Relaxed structures from a DFT study of an adlayer of Al(CH3) on Al-terminated γ-TiAl(110)

They can include metastable forms and reference structures, such as a clean host or a free molecule. Learned potentials proposed many of the starting structures, and made any amorphous part.

A slab (Al66C18H54Ti36), relaxed in rev-vdW-DF2 with the first 48 atoms held:
174
Lattice="12.1905 0 0 -4.0635 11.2331 0 0 0 27.5" pbc="T T F"
Al 0 1.404 6
Al 4.064 1.404 6
Al 8.127 1.404 6
Al 0 4.212 6
Al 4.064 4.212 6
Al 8.127 4.212 6
Al 0 7.021 6
Al 4.064 7.021 6
Al 8.127 7.021 6
Al 0 9.829 6
Al 4.064 9.829 6
Al 8.127 9.829 6
Ti 2.032 0 7.404
Ti 6.095 0 7.404
Ti 10.159 0 7.404
Ti 2.032 2.808 7.404
Ti 6.095 2.808 7.404
Ti 10.159 2.808 7.404
Ti -2.032 5.617 7.404
Ti 2.032 5.617 7.404
Ti 6.095 5.617 7.404
Ti -2.032 8.425 7.404
Ti 2.032 8.425 7.404
Ti 6.095 8.425 7.404
Al 0 1.404 8.808
Al 4.064 1.404 8.808
Al 8.127 1.404 8.808
Al 0 4.212 8.808
Al 4.064 4.212 8.808
Al 8.127 4.212 8.808
Al 0 7.021 8.808
Al 4.064 7.021 8.808
Al 8.127 7.021 8.808
Al 0 9.829 8.808
Al 4.064 9.829 8.808
Al 8.127 9.829 8.808
Ti 2.032 0 10.212
Ti 6.095 0 10.212
Ti 10.159 0 10.212
Ti 2.032 2.808 10.212
Ti 6.095 2.808 10.212
Ti 10.159 2.808 10.212
Ti -2.032 5.617 10.212
Ti 2.032 5.617 10.212
Ti 6.095 5.617 10.212
Ti -2.032 8.425 10.212
Ti 2.032 8.425 10.212
Ti 6.095 8.425 10.212
Al 0.002 1.408 11.637
Al 4.073 1.409 11.637
Al 8.125 1.389 11.646
Al -0.004 4.218 11.634
Al 4.059 4.209 11.592
Al 8.138 4.179 11.604
Al 0.006 7.009 11.577
Al 8.13 7.02 11.598
Al 4.055 7.052 11.58
Al 0.006 9.834 11.637
Al 4.038 9.848 11.612
Al 8.138 9.834 11.599
Ti 6.087 5.603 12.893
Ti 2.041 0.004 13.011
Ti 2.073 2.848 13.001
Ti 10.122 5.587 13.047
Ti 2.077 5.682 13.007
Ti -2.001 8.364 12.974
Ti 6.096 8.467 12.955
Ti 6.082 2.817 13.112
Ti 10.179 2.768 13.123
Ti 1.986 8.443 13.15
Ti 6.14 11.22 13.132
Ti 6.04 0.013 13.171
Al 4.232 7.008 14.245
Al 4.049 9.811 14.241
Al 8.103 1.381 14.327
Al 4.006 4.239 14.322
Al 8.106 4.17 14.341
Al -0.039 6.94 14.263
Al 7.926 7 14.348
Al 8.28 9.784 14.254
Al 0.143 1.441 14.365
Al 3.94 1.356 14.449
Al 0.1 4.249 14.405
Al -0.237 9.815 14.457
Al 6.093 5.193 15.58
Al -2.155 7.609 15.597
Al 6.149 9.05 15.591
Al 2.037 7.319 15.709
Al 10.264 0.844 15.839
Al 6.005 2.245 15.837
Al 2.032 2.934 15.766
Al 10.179 3.579 15.817
Al 1.929 10.234 15.765
Al -2.148 11.217 15.89
Al -0.596 5.651 16.741
Al 8.63 5.612 16.773
Al -0.141 8.67 16.924
Al 4.343 4.125 17.201
Al 3.66 1.551 17.275
H 2.549 5.53 17.424
C 2.803 6.609 17.41
H 3.893 6.751 17.439
H -3.222 9.212 17.386
H 7.988 1.551 17.451
C 7.05 2.115 17.542
C 5.984 8.551 17.501
C -2.996 10.287 17.482
H 5.973 7.45 17.581
C 2.687 10.208 17.626
H 3.665 10.712 17.628
H 8.238 10.806 17.658
H 7.318 3.149 17.812
H 5.06 8.942 17.949
H 2.828 9.187 18.003
H 6.832 8.922 18.091
Al 10.633 2.036 18.272
H 1.093 2.196 18.309
H 2.381 7.031 18.334
H 2.029 10.734 18.331
H 6.486 1.69 18.384
H -2.38 10.412 18.384
C -0.023 5.398 18.627
H 0.814 4.685 18.668
C 8.276 5.897 18.714
H 7.945 6.934 18.882
C -0.11 8.815 18.901
C 0.272 2.001 19.012
C 4.63 4.563 19.137
H 7.499 5.225 19.108
C 3.727 1.204 19.233
H -0.862 4.949 19.184
H 5.067 5.571 19.2
H 0.274 6.312 19.152
H -0.14 9.869 19.206
H 9.193 5.737 19.303
H -0.983 8.305 19.337
H 0.802 8.381 19.339
H 2.981 0.459 19.543
H 0.439 1.01 19.463
H 4.718 0.874 19.584
H 8.739 3.281 19.602
H 5.297 3.813 19.585
H 3.624 4.52 19.591
H 6.057 10.559 19.637
C 9.321 2.356 19.716
H 8.605 1.531 19.842
H 3.479 2.138 19.759
H 0.32 2.742 19.826
H 2.889 10.404 20.406
H 9.91 2.439 20.645
H 3.857 7.713 20.594
H 7.187 9.563 20.588
C 6.419 10.352 20.658
H 10.999 0.026 21.017
H 5.601 7.583 21.063
H 1.807 5.178 21.282
C 4.566 7.324 21.34
C 3.124 10.539 21.474
Al 4.389 5.35 21.622
H 7.081 0.384 21.692
H 6.893 4.681 21.743
H 2.461 3.607 21.805
C 2.555 4.698 21.936
Al 4.95 9.931 21.921
H 2.345 10.02 22.056
H 5.868 3.288 22.161
C 5.971 4.38 22.268
H 4.315 7.731 22.337
H 2.247 4.915 22.974
H 6.14 4.577 23.341
C 5.456 9.653 23.807
H 6.319 8.977 23.917
H 5.752 10.613 24.264
H 4.638 9.252 24.425

A slab (Al66C18H54Ti36), relaxed in rev-vdW-DF2 with the first 48 atoms held:
174
Lattice="12.1905 0 0 -4.0635 11.2331 0 0 0 27.5" pbc="T T F"
Al 0 1.404 6
Al 4.064 1.404 6
Al 8.127 1.404 6
Al 0 4.212 6
Al 4.064 4.212 6
Al 8.127 4.212 6
Al 0 7.021 6
Al 4.064 7.021 6
Al 8.127 7.021 6
Al 0 9.829 6
Al 4.064 9.829 6
Al 8.127 9.829 6
Ti 2.032 0 7.404
Ti 6.095 0 7.404
Ti 10.159 0 7.404
Ti 2.032 2.808 7.404
Ti 6.095 2.808 7.404
Ti 10.159 2.808 7.404
Ti -2.032 5.617 7.404
Ti 2.032 5.617 7.404
Ti 6.095 5.617 7.404
Ti -2.032 8.425 7.404
Ti 2.032 8.425 7.404
Ti 6.095 8.425 7.404
Al 0 1.404 8.808
Al 4.064 1.404 8.808
Al 8.127 1.404 8.808
Al 0 4.212 8.808
Al 4.064 4.212 8.808
Al 8.127 4.212 8.808
Al 0 7.021 8.808
Al 4.064 7.021 8.808
Al 8.127 7.021 8.808
Al 0 9.829 8.808
Al 4.064 9.829 8.808
Al 8.127 9.829 8.808
Ti 2.032 0 10.212
Ti 6.095 0 10.212
Ti 10.159 0 10.212
Ti 2.032 2.808 10.212
Ti 6.095 2.808 10.212
Ti 10.159 2.808 10.212
Ti -2.032 5.617 10.212
Ti 2.032 5.617 10.212
Ti 6.095 5.617 10.212
Ti -2.032 8.425 10.212
Ti 2.032 8.425 10.212
Ti 6.095 8.425 10.212
Al 0.002 1.401 11.639
Al 4.057 1.398 11.622
Al 8.134 1.417 11.615
Al -0.011 4.21 11.636
Al 4.052 4.214 11.601
Al 8.14 4.214 11.62
Al -0.006 7.003 11.594
Al 4.067 7.029 11.584
Al 8.135 7.013 11.611
Al -0.006 9.826 11.598
Al 4.071 9.849 11.626
Al 8.144 9.841 11.636
Ti 2.019 8.431 12.928
Ti 10.164 0.043 13.046
Ti 2.014 2.787 12.98
Ti 6.043 2.823 12.965
Ti 2.045 5.636 13.01
Ti 6.07 5.612 13
Ti -1.994 8.428 13.023
Ti 6.098 8.45 13.005
Ti 2.004 11.213 12.973
Ti -2.024 5.622 13.111
Ti -1.975 11.231 13.065
Ti 10.189 2.802 13.166
Al 7.891 1.418 14.267
Al 3.962 4.244 14.312
Al 8.048 4.254 14.322
Al 0.085 6.99 14.339
Al 4.06 7.028 14.306
Al 8.055 7.098 14.287
Al 0.157 4.279 14.408
Al 0.059 9.753 14.388
Al 8.048 9.804 14.356
Al 4.173 9.88 14.375
Al 0.142 1.304 14.53
Al 4.173 1.367 14.495
Al 10.058 1.129 15.576
Al 2.056 2.708 15.661
Al 6.005 3.216 15.667
Al 10.205 3.853 15.741
Al -2.01 7.861 15.701
Al -1.973 10.862 15.708
Al 6.058 6.021 15.755
Al 2.115 6.095 15.839
Al 2.111 10.657 15.759
Al 3.564 8.381 16.525
Al 8.636 5.842 16.577
Al 0.788 8.376 16.761
Al -0.757 5.818 17.028
Al 4.084 2.353 17.238
C 9.545 0.724 17.509
Al -0.291 0.806 17.464
H 8.635 1.339 17.452
C 6.308 0.253 17.582
H 6.637 1.304 17.573
H 3.511 4.984 17.643
C 2.442 5.249 17.638
H 7.977 9.301 17.616
C -1.512 10.763 17.647
H 5.187 10.902 17.571
H -0.417 10.848 17.699
H 1.858 4.359 17.91
Al 6.496 4.567 18.1
H -1.769 9.79 18.083
H 5.373 0.205 18.157
H 5.558 8.258 18.202
C 7.799 10.183 18.247
H 2.979 10.927 18.18
H 2.13 0.318 18.286
H 8.875 3.301 18.299
C 4.473 8.421 18.292
H 2.287 6.007 18.422
H 9.973 1.033 18.479
H -0.29 3.119 18.627
C 0.691 8.562 18.756
H 4.305 9.368 18.828
H 6.835 10.064 18.761
C 0.109 2.126 18.872
C 8.02 3.575 18.929
H 4.067 7.614 18.92
C -0.662 5.597 19.005
H -3.557 10.272 18.969
H 1.186 2.247 19.064
H 1.168 9.508 19.053
C 4.072 2.238 19.218
H 7.622 7.137 19.233
H 9.381 7.391 19.226
H 1.254 7.747 19.236
H -0.326 8.557 19.171
H -1.445 4.88 19.299
H 7.612 2.659 19.393
H 0.303 5.21 19.355
H 4.332 5.353 19.493
H -0.858 6.54 19.529
H 3.625 1.29 19.555
H 5.088 2.284 19.64
H 3.485 3.064 19.648
C 5.417 5.279 19.61
H 8.39 4.216 19.747
H -0.356 1.813 19.826
H 5.794 6.273 19.892
C 8.489 7.371 19.872
H 7.986 0.46 20.391
H 5.624 4.599 20.453
H 8.615 6.541 20.586
H 2.896 10.247 20.577
Al 8.238 9.134 20.709
H -1.491 10.027 20.752
H 5.649 9.091 20.99
C 3.313 11.117 21.109
H 1.436 0.067 21.26
C -2.421 10.218 21.311
H 6.521 0.53 21.38
H 6.363 10.721 21.361
C 6.473 9.63 21.48
H -2.204 9.994 22.37
H 6.515 9.373 22.552
Al 4.33 10.596 22.725
H 3.688 8.089 22.912
H 9.778 1.548 23.03
C 3.832 8.916 23.628
C 9.341 0.791 23.703
H 2.876 9.033 24.166
H 10.153 0.409 24.342
H 8.646 1.331 24.37
H 4.574 8.585 24.372

A slab (Al66C18H54Ti36), relaxed in rev-vdW-DF2 with the first 48 atoms held:
174
Lattice="12.1905 0 0 -4.0635 11.2331 0 0 0 27.5" pbc="T T F"
Al 0 1.404 6
Al 4.064 1.404 6
Al 8.127 1.404 6
Al 0 4.212 6
Al 4.064 4.212 6
Al 8.127 4.212 6
Al 0 7.021 6
Al 4.064 7.021 6
Al 8.127 7.021 6
Al 0 9.829 6
Al 4.064 9.829 6
Al 8.127 9.829 6
Ti 2.032 0 7.404
Ti 6.095 0 7.404
Ti 10.159 0 7.404
Ti 2.032 2.808 7.404
Ti 6.095 2.808 7.404
Ti 10.159 2.808 7.404
Ti -2.032 5.617 7.404
Ti 2.032 5.617 7.404
Ti 6.095 5.617 7.404
Ti -2.032 8.425 7.404
Ti 2.032 8.425 7.404
Ti 6.095 8.425 7.404
Al 0 1.404 8.808
Al 4.064 1.404 8.808
Al 8.127 1.404 8.808
Al 0 4.212 8.808
Al 4.064 4.212 8.808
Al 8.127 4.212 8.808
Al 0 7.021 8.808
Al 4.064 7.021 8.808
Al 8.127 7.021 8.808
Al 0 9.829 8.808
Al 4.064 9.829 8.808
Al 8.127 9.829 8.808
Ti 2.032 0 10.212
Ti 6.095 0 10.212
Ti 10.159 0 10.212
Ti 2.032 2.808 10.212
Ti 6.095 2.808 10.212
Ti 10.159 2.808 10.212
Ti -2.032 5.617 10.212
Ti 2.032 5.617 10.212
Ti 6.095 5.617 10.212
Ti -2.032 8.425 10.212
Ti 2.032 8.425 10.212
Ti 6.095 8.425 10.212
Al 0.015 1.401 11.588
Al 4.066 1.376 11.633
Al 8.105 1.42 11.601
Al 0.013 4.238 11.629
Al 4.049 4.185 11.639
Al 8.125 4.199 11.604
Al 4.056 7.018 11.6
Al 8.136 7 11.619
Al 0 7.059 11.604
Al 0.01 9.822 11.646
Al 4.044 9.846 11.603
Al 8.144 9.839 11.602
Ti 10.15 0.033 12.937
Ti 6.105 8.406 12.888
Ti 1.999 2.763 13.019
Ti 10.215 2.829 13.034
Ti 6.06 5.559 12.991
Ti 2.062 5.681 12.984
Ti -2.021 5.639 13.068
Ti 6.05 2.807 13.177
Ti -2.115 8.432 13.157
Ti 2.143 8.46 13.206
Ti -2.041 11.183 13.166
Ti 2.049 11.227 13.198
Al -0.017 1.381 14.246
Al 8.209 1.436 14.225
Al 4.028 1.423 14.333
Al 8.132 4.194 14.294
Al 0.027 7.008 14.255
Al 4.278 7.026 14.318
Al -0.017 9.789 14.335
Al 4.32 9.836 14.301
Al 7.874 9.822 14.292
Al 7.841 7 14.426
Al 3.792 4.231 14.464
Al 0.203 4.253 14.473
Al 2.056 6.27 15.631
Al 10.17 0.613 15.711
Al 1.966 2.256 15.745
Al 10.19 3.397 15.722
Al 6.027 4.868 15.704
Al -2.119 7.213 15.659
Al -2.189 9.976 15.826
Al 2.125 9.966 15.771
Al 6.209 1.637 15.861
Al 8.643 5.343 16.728
Al 4.043 0.181 16.823
Al -0.555 5.358 16.841
Al -0.013 8.335 16.822
Al 4.266 3.2 16.899
H 6.229 8.498 16.954
H 4.17 9.975 17.347
H -0.039 2.009 17.374
H 3.89 6.314 17.422
C 1.048 2.104 17.529
C 2.799 6.167 17.476
C 3.129 9.626 17.46
H 8.026 10.472 17.521
C 7.218 1.702 17.631
H 7.883 2.579 17.616
C -3.201 9.936 17.57
H 7.811 0.768 17.701
H 3.168 8.56 17.698
H 8.79 8.887 17.829
H 2.613 5.158 17.861
C 6.163 8.012 17.938
H 1.395 1.251 18.123
H 1.225 3.021 18.105
Al 6.435 6.051 18.156
H 2.384 6.877 18.201
H 5.153 8.18 18.349
H 2.683 10.156 18.312
Al 9.905 0.728 18.4
H -2.606 10.374 18.383
H 6.575 1.754 18.522
H 6.953 8.44 18.584
H 9.608 5.705 18.694
C 3.861 0.148 18.811
C -0.184 5.084 18.786
C 8.512 5.706 18.817
C 0.284 8.26 18.793
C 3.998 3.298 18.86
H 9.793 3.305 19.037
H -0.464 4.053 19.033
H 0.881 5.202 19.027
H 0.719 7.308 19.107
H 0.94 9.062 19.149
H 3.249 0.979 19.171
H 3.027 2.885 19.161
H 4.008 4.346 19.166
H -0.659 10.454 19.166
H 4.854 0.235 19.284
H 8.346 6.67 19.331
H -0.69 8.355 19.302
H 4.78 2.769 19.421
C 9.895 2.34 19.545
H 8.295 4.884 19.514
H -0.739 5.754 19.458
Al 5.81 9.806 19.894
C 5.766 5.682 20
H 4.707 5.961 20.093
H 9.032 2.219 20.225
H 10.799 2.374 20.177
H 3.681 8.295 20.223
H 5.93 4.636 20.3
H 8.4 9.577 20.384
H 6.365 6.349 20.641
C 4.115 9.18 20.718
H 3.334 9.958 20.714
C 7.457 9.407 20.926
H 2.528 4.443 21.32
H 7.46 8.374 21.315
H 2.697 6.169 21.74
H 5.022 2.348 21.756
H 4.301 8.903 21.769
H 7.472 10.065 21.813
H 6.641 3.012 22.102
C 2.918 5.142 22.078
C 5.583 3.03 22.415
Al 4.834 4.861 22.469
H 2.319 4.982 22.992
H 5.547 7.27 23.159
H 6.929 6.158 23.31
H 5.559 2.583 23.425
C 5.838 6.247 23.446
H 5.652 6.161 24.531

A slab (Al66C18H54Ti36), relaxed in rev-vdW-DF2 with the first 48 atoms held:
174
Lattice="12.1905 0 0 -4.0635 11.2331 0 0 0 27.5" pbc="T T F"
Al 0 1.404 6
Al 4.064 1.404 6
Al 8.127 1.404 6
Al 0 4.212 6
Al 4.064 4.212 6
Al 8.127 4.212 6
Al 0 7.021 6
Al 4.064 7.021 6
Al 8.127 7.021 6
Al 0 9.829 6
Al 4.064 9.829 6
Al 8.127 9.829 6
Ti 2.032 0 7.404
Ti 6.095 0 7.404
Ti 10.159 0 7.404
Ti 2.032 2.808 7.404
Ti 6.095 2.808 7.404
Ti 10.159 2.808 7.404
Ti -2.032 5.617 7.404
Ti 2.032 5.617 7.404
Ti 6.095 5.617 7.404
Ti -2.032 8.425 7.404
Ti 2.032 8.425 7.404
Ti 6.095 8.425 7.404
Al 0 1.404 8.808
Al 4.064 1.404 8.808
Al 8.127 1.404 8.808
Al 0 4.212 8.808
Al 4.064 4.212 8.808
Al 8.127 4.212 8.808
Al 0 7.021 8.808
Al 4.064 7.021 8.808
Al 8.127 7.021 8.808
Al 0 9.829 8.808
Al 4.064 9.829 8.808
Al 8.127 9.829 8.808
Ti 2.032 0 10.212
Ti 6.095 0 10.212
Ti 10.159 0 10.212
Ti 2.032 2.808 10.212
Ti 6.095 2.808 10.212
Ti 10.159 2.808 10.212
Ti -2.032 5.617 10.212
Ti 2.032 5.617 10.212
Ti 6.095 5.617 10.212
Ti -2.032 8.425 10.212
Ti 2.032 8.425 10.212
Ti 6.095 8.425 10.212
Al -0.015 1.389 11.589
Al 4.076 1.419 11.636
Al -0.01 4.207 11.592
Al 4.069 4.206 11.644
Al 8.12 4.202 11.606
Al -0.013 7.029 11.573
Al 4.081 7.011 11.605
Al 8.111 7.027 11.605
Al 4.079 9.834 11.621
Al 8.122 9.809 11.628
Al -0.003 9.861 11.613
Al 8.145 1.404 11.665
Ti -2.015 5.628 12.918
Ti 1.992 8.43 12.898
Ti 2.021 0.023 13.007
Ti 1.967 2.792 12.959
Ti 10.201 2.809 13.046
Ti 1.999 5.626 12.98
Ti -1.996 8.459 13.035
Ti 6.106 0.04 13.056
Ti 6.151 2.82 13.101
Ti 6.054 5.581 13.136
Ti 6.088 8.393 13.144
Ti 6.133 11.182 13.052
Al -0.021 1.388 14.282
Al 8.206 4.249 14.294
Al -0.03 7.038 14.325
Al 3.943 6.97 14.293
Al 8.213 7.025 14.296
Al 4.043 1.451 14.382
Al 3.796 4.207 14.431
Al 0.092 4.259 14.368
Al 0.03 9.825 14.42
Al 3.932 9.81 14.354
Al 8.235 9.816 14.361
Al 8.359 1.357 14.584
Al 2.023 8.258 15.526
Al 6.137 0.319 15.658
Al 5.999 10.504 15.687
Al 2.213 0.072 15.766
Al 10.185 3.59 15.755
Al 5.966 4.281 15.787
Al 6.09 7.018 15.796
Al -2.179 8.118 15.85
H 0.766 1.976 16.502
Al 8.783 5.807 16.623
Al 3.404 2.597 16.736
H 2.186 5.684 16.697
Al -0.684 5.843 16.701
H 1.076 3.688 16.763
Al 4.261 8.625 16.878
C 1.431 2.679 17.039
H 7.913 3.399 17.062
Al 0.045 8.646 17.109
Al 8.638 1.477 17.292
H 6.461 2.273 17.305
C 6.842 3.299 17.321
H 11.826 0.061 17.412
H -0.819 3.108 17.448
C 6.942 10.556 17.484
C 5.726 0.025 17.579
H 7.363 9.535 17.562
H 0.569 11.118 17.624
C 10.392 2.647 17.675
Al 4.624 5.731 17.735
C 2.655 5.785 17.689
H 2.153 10.343 17.927
H 10.749 1.673 18.049
Al -2.402 9.969 17.964
H 1.261 2.517 18.112
H 2.305 6.72 18.152
H 5.96 0.807 18.306
H 6.703 3.716 18.323
H 2.295 4.967 18.332
H 6.363 10.737 18.4
H 10.01 3.223 18.531
C 4.001 2.527 18.637
C -0.316 5.415 18.628
C 8.373 5.821 18.57
H 0.168 4.438 18.754
H 7.331 6.063 18.797
H 3.589 1.548 18.937
C 4.027 8.823 18.852
H 5.043 2.554 18.962
H 9.001 6.619 18.998
H 8.626 4.885 19.094
H -1.294 5.367 19.129
H 0.298 6.154 19.149
C 0.264 8.684 19.09
H 2.984 9.053 19.107
C 8.368 1.119 19.238
H 3.445 3.286 19.208
H 4.652 9.641 19.231
H 1.198 8.148 19.322
H 4.308 7.924 19.417
H 6.755 8.212 19.404
H 7.65 0.335 19.5
H 0.355 9.698 19.497
C 5.149 5.499 19.647
H -0.546 8.164 19.61
H 9.326 0.873 19.725
H 8.016 2.059 19.698
H -0.122 1.737 19.926
H 5.745 4.605 19.876
H 1.359 2.703 20.145
H 5.676 6.359 20.079
H 4.19 5.396 20.187
C 7.052 8.663 20.359
C 0.806 1.828 20.512
H 6.502 9.61 20.469
Al 1.896 0.181 20.594
H 4.548 0.375 20.577
Al -3.208 8.935 20.58
H -1.724 6.733 20.782
H 6.707 7.991 21.165
C 3.746 0.162 21.296
C -2.055 7.564 21.417
H 0.502 2.056 21.55
H -0.082 10.44 21.792
H -1.161 8 21.89
H 3.794 0.956 22.065
C -3.318 10.438 22.124
H 7.885 10.919 22.116
H 9.519 7.121 22.221
H -3.407 9.503 22.708
H -2.645 11.04 22.763

A slab (Al66C18H54Ti36), relaxed in rev-vdW-DF2 with the first 48 atoms held:
174
Lattice="12.1905 0 0 -4.0635 11.2331 0 0 0 27.5" pbc="T T F"
Al 0 1.404 6
Al 4.064 1.404 6
Al 8.127 1.404 6
Al 0 4.212 6
Al 4.064 4.212 6
Al 8.127 4.212 6
Al 0 7.021 6
Al 4.064 7.021 6
Al 8.127 7.021 6
Al 0 9.829 6
Al 4.064 9.829 6
Al 8.127 9.829 6
Ti 2.032 0 7.404
Ti 6.095 0 7.404
Ti 10.159 0 7.404
Ti 2.032 2.808 7.404
Ti 6.095 2.808 7.404
Ti 10.159 2.808 7.404
Ti -2.032 5.617 7.404
Ti 2.032 5.617 7.404
Ti 6.095 5.617 7.404
Ti -2.032 8.425 7.404
Ti 2.032 8.425 7.404
Ti 6.095 8.425 7.404
Al 0 1.404 8.808
Al 4.064 1.404 8.808
Al 8.127 1.404 8.808
Al 0 4.212 8.808
Al 4.064 4.212 8.808
Al 8.127 4.212 8.808
Al 0 7.021 8.808
Al 4.064 7.021 8.808
Al 8.127 7.021 8.808
Al 0 9.829 8.808
Al 4.064 9.829 8.808
Al 8.127 9.829 8.808
Ti 2.032 0 10.212
Ti 6.095 0 10.212
Ti 10.159 0 10.212
Ti 2.032 2.808 10.212
Ti 6.095 2.808 10.212
Ti 10.159 2.808 10.212
Ti -2.032 5.617 10.212
Ti 2.032 5.617 10.212
Ti 6.095 5.617 10.212
Ti -2.032 8.425 10.212
Ti 2.032 8.425 10.212
Ti 6.095 8.425 10.212
Al -0.014 1.407 11.627
Al 4.074 1.377 11.633
Al 8.136 1.397 11.593
Al 4.062 4.206 11.599
Al 8.138 4.215 11.616
Al -0.006 7.013 11.564
Al 4.082 7.017 11.594
Al 8.12 7.026 11.607
Al 0.005 9.826 11.591
Al 4.076 9.825 11.625
Al 8.134 9.86 11.621
Al -0.026 4.209 11.661
Ti 6.124 2.813 12.906
Ti 2.038 2.785 12.977
Ti 2.069 5.609 12.992
Ti 6.059 5.584 13.018
Ti -2.055 8.429 13.001
Ti 2.072 8.38 13.032
Ti 6.127 8.456 13.012
Ti 2.044 11.164 13.032
Ti 10.108 0.047 13.05
Ti 10.109 5.605 13.091
Ti 2.099 0.02 13.186
Ti 10.086 2.815 13.171
Al 0.029 6.987 14.166
Al 0.042 1.397 14.261
Al 7.916 1.392 14.267
Al 0.063 9.742 14.271
Al 8.044 9.861 14.295
Al 4.015 4.146 14.366
Al 7.948 4.231 14.401
Al 4.167 6.971 14.39
Al 7.976 6.995 14.352
Al 4.155 9.786 14.437
Al 4.353 1.347 14.464
Al 0.185 4.229 14.453
Al 2.228 2.218 15.537
Al 10.097 1.217 15.659
Al 2.01 6.173 15.698
Al -2.037 7.358 15.665
Al -1.966 10.043 15.718
Al 2.045 10.464 15.748
Al 10.134 3.932 15.82
Al 6.121 8.375 15.761
Al 5.84 5.449 15.93
H 7.261 1.57 16.491
Al 5.024 2.906 16.709
Al 3.403 8.224 16.722
Al 0.302 8.357 16.726
H 7.611 3.259 16.912
Al 8.414 5.786 16.899
Al -0.303 5.559 16.956
H 4.881 10.831 17.044
C 6.913 2.429 17.09
H 0.576 2.803 17.345
C 1.671 2.704 17.361
H -3.359 10.898 17.434
C 9.593 0.397 17.452
H 2.083 3.696 17.597
C 6.772 8.608 17.639
H 7.859 8.761 17.645
C 1.859 10.874 17.709
H 5.003 0.22 17.871
H -1.586 11.162 17.859
H -2.34 9.501 18.043
H 6.371 11.147 17.952
H 6.777 0.212 18.083
H 6.992 2.147 18.144
H 6.558 7.66 18.146
C -2.503 10.586 18.054
H 8.931 0.839 18.223
H 1.95 2.022 18.171
Al 10.142 2.584 18.239
H 6.274 9.396 18.206
H 1.786 9.981 18.331
H 4.075 1.754 18.381
H 2.216 5.987 18.445
Al 4.66 4.82 18.644
H 0.067 1.17 18.685
C -0.03 8.5 18.712
C 3.799 8.517 18.654
C 4.458 2.695 18.814
C 8.627 6.299 18.821
H 4.162 9.542 18.815
C -0.32 5.196 18.919
H 9.269 7.194 18.862
H 4.557 7.826 19.041
H -0.939 7.948 18.993
H -0.159 9.55 19.012
H 0.333 4.336 19.11
C 2.894 5.532 19.176
H -1.331 4.958 19.276
H 7.669 6.551 19.284
H 0.801 8.085 19.303
H 2.891 8.387 19.258
C 11.572 1.695 19.361
H 5.332 2.422 19.421
H 7.948 3.601 19.384
H 9.088 5.526 19.443
H 3.632 2.975 19.484
H 0.051 6.029 19.529
C 8.812 2.99 19.654
H 2.343 4.711 19.663
H 10.971 1.011 19.984
H -0.077 2.408 19.994
H 3.092 6.282 19.956
Al -3.055 10.962 20.019
H 8.437 2.031 20.059
C 5.788 5.192 20.225
H 6.798 4.787 20.325
H 5.827 6.275 20.425
H 9.341 3.489 20.484
H 3.386 0.45 20.78
H 2.3 1.854 20.83
H 5.205 10.523 20.799
C 2.359 0.771 21.025
H 5.172 4.755 21.035
Al 7.509 9.287 21.165
H 4.946 8.904 21.489
C 5.622 9.774 21.491
H 9.145 7.321 21.713
H 2.226 0.633 22.109
C 8.207 7.715 22.131
H 7.483 6.888 22.189
H 5.569 10.213 22.505
H 8.421 8.027 23.17
